Relaxed point defects in YSc3O6 (P21/m)

Each is one defect in a periodic cell, named by the atoms that it adds and removes. Nearby atoms may have rearranged, and its site needn't be the most stable one. Unless it was free, the lattice is the bulk crystal's, which may come from another functional.

One interstitial Li atom (LiO108Sc54Y18, charge +1), relaxed in r2SCAN:
181
Lattice="-8.6502 -9.55 -0.001 2.7233 -9.55 -8.358 5.9269 -9.55 8.359" pbc="T T T"
O 1.577 -10.352 -7.992
O -2.182 -15.128 -7.497
Y 2.684 -11.941 -6.726
Y 2.681 -8.762 -6.723
O -4.158 -19.899 -6.444
O -4.159 -16.716 -6.445
O 0.254 -15.121 -6.202
O 0.255 -11.942 -6.2
Sc -2.927 -18.305 -5.596
Sc -2.925 -15.123 -5.592
Sc -2.925 -11.938 -5.589
O 2.269 -13.531 -4.953
O 2.27 -10.349 -4.951
O 2.273 -7.169 -4.952
Sc 0.149 -16.712 -4.931
Sc 0.153 -13.533 -4.924
Sc 0.156 -10.353 -4.924
O -1.923 -19.897 -4.669
O -1.923 -16.714 -4.668
O -1.923 -13.529 -4.667
O -1.921 -10.346 -4.665
O -4.011 -18.305 -3.693
O -4.013 -15.123 -3.693
O 4.638 -15.116 -3.695
O -4.021 -11.94 -3.692
O 4.638 -11.936 -3.694
O 0.446 -21.484 -3.4
O 0.444 -18.304 -3.403
Sc 2.546 -18.291 -3.431
Sc -6.082 -15.134 -3.421
O 0.446 -15.12 -3.402
Sc 2.562 -15.118 -3.425
Sc -6.081 -11.941 -3.423
O 0.447 -11.939 -3.401
Sc 2.564 -11.938 -3.427
O 0.448 -8.758 -3.401
Sc 2.568 -8.759 -3.423
O 0.449 -5.578 -3.414
Sc -3.008 -23.072 -2.771
Sc -3.006 -19.895 -2.77
Sc -3.004 -16.713 -2.769
Sc 5.643 -16.694 -2.766
Sc -3.005 -13.533 -2.767
Sc -3.006 -10.351 -2.767
O 2.503 -19.886 -2.154
O -6.202 -13.53 -2.155
O 2.464 -13.527 -2.152
O -6.202 -10.35 -2.157
O 2.463 -10.348 -2.15
O 2.463 -16.708 -2.149
O 2.462 -7.168 -2.145
O -1.776 -24.669 -1.922
O -1.774 -21.485 -1.916
O -1.775 -18.303 -1.92
O -1.778 -15.12 -1.92
O -1.782 -11.939 -1.919
O -1.778 -8.756 -1.919
O -1.8 -5.568 -1.918
Y 0.036 -23.073 -1.631
Y 0.036 -19.89 -1.631
Y 0.039 -16.706 -1.63
Y 0.036 -13.528 -1.629
Y 0.037 -10.352 -1.628
Y 0.038 -7.175 -1.625
Y 0.04 -4.01 -1.605
O -3.753 -19.896 -0.86
O -3.756 -16.715 -0.86
O 4.892 -16.707 -0.858
O -3.763 -13.534 -0.863
O 4.897 -13.526 -0.86
O -3.764 -10.347 -0.864
O -3.759 -7.167 -0.857
O 4.892 -19.894 -0.811
O 1.137 -24.667 -0.376
O 1.143 -21.484 -0.377
O 1.144 -18.302 -0.369
O 1.141 -15.114 -0.364
O -7.524 -11.941 -0.373
O 1.131 -11.937 -0.36
O 1.136 -8.759 -0.363
O 1.134 -5.58 -0.362
Sc 2.81 -23.08 -0.066
Sc 2.811 -19.888 -0.066
Sc 2.816 -16.703 -0.075
Sc -5.837 -13.534 -0.079
Sc 2.814 -13.53 -0.09
Sc -5.838 -10.349 -0.08
Sc 2.815 -10.343 -0.089
Sc -5.837 -7.165 -0.078
Sc 2.815 -7.17 -0.073
Sc -2.816 -21.485 0.071
Sc 5.83 -21.487 0.111
Sc -2.813 -18.299 0.058
Sc 5.835 -18.287 0.094
Sc -2.82 -15.121 0.074
Sc 5.834 -15.119 0.062
Sc -2.836 -11.94 0.069
Sc -2.826 -8.76 0.079
Sc -2.818 -5.588 0.095
O -1.141 -23.084 0.367
O -1.138 -19.889 0.369
O -1.134 -16.706 0.362
O 7.511 -16.721 0.36
O -1.151 -13.53 0.363
O -1.153 -10.341 0.363
O -1.146 -7.162 0.367
O -1.146 -3.98 0.368
O 3.745 -21.485 0.867
O 3.749 -18.29 0.863
O -4.904 -15.125 0.855
O 3.754 -15.107 0.864
O -4.908 -11.94 0.85
O 3.743 -11.936 0.856
O -4.906 -8.758 0.854
O 3.753 -8.763 0.864
Y -0.028 -24.684 1.617
Y -0.03 -21.488 1.616
Y -0.026 -18.291 1.617
Y -0.042 -15.116 1.628
Y -0.091 -11.934 1.614
Y -0.046 -8.75 1.63
Y -0.045 -5.572 1.637
O 1.771 -23.081 1.914
O 1.773 -19.89 1.916
O 1.783 -16.695 1.925
O 1.768 -13.531 1.925
O 1.767 -10.342 1.925
O 1.781 -7.178 1.926
O 1.77 -3.984 1.916
O -2.452 -21.489 2.144
O -2.47 -18.272 2.13
O 6.182 -15.156 2.133
O -2.472 -15.112 2.147
O -2.481 -11.933 2.145
O -2.475 -8.751 2.15
O 6.185 -18.314 2.156
Sc 2.906 -11.937 2.71
Sc 3.006 -18.302 2.768
Sc 3.018 -15.118 2.77
Sc -5.65 -11.938 2.762
Sc 3.016 -8.756 2.769
Sc 3.001 -5.571 2.763
O -0.443 -23.087 3.398
O -0.443 -19.891 3.397
Sc -2.514 -19.842 3.36
Sc -2.568 -16.69 3.426
O -0.454 -16.709 3.401
Sc 6.088 -16.736 3.437
Sc 6.137 -13.585 3.362
Sc -2.575 -13.521 3.421
O -0.46 -13.523 3.399
Sc -2.577 -10.341 3.423
O -0.461 -10.345 3.399
O -0.457 -7.16 3.402
O -4.641 -16.717 3.692
O 4.011 -16.705 3.696
O -4.645 -13.528 3.69
O 4.029 -13.459 3.741
O 4.029 -10.416 3.741
O 1.914 -18.309 4.665
O 1.905 -15.14 4.654
O 1.903 -11.937 4.68
Li 4.589 -11.938 4.677
O 1.903 -8.735 4.652
O -2.276 -18.301 4.94
Sc -0.157 -18.299 4.935
Sc -0.174 -15.125 4.926
Sc -0.172 -11.934 4.927
O 6.354 -11.94 4.938
O -2.279 -15.114 4.953
Sc 2.923 -16.731 5.598
Sc 2.8 -13.582 5.645
Sc 2.799 -10.292 5.644
O -0.265 -16.712 6.207
O -0.222 -13.533 6.203
O 4.122 -11.938 6.413
O 4.125 -8.757 6.439
Y -2.688 -16.707 6.725
Y 5.965 -10.322 6.752
O 2.168 -13.53 7.547
O -1.591 -18.303 7.988
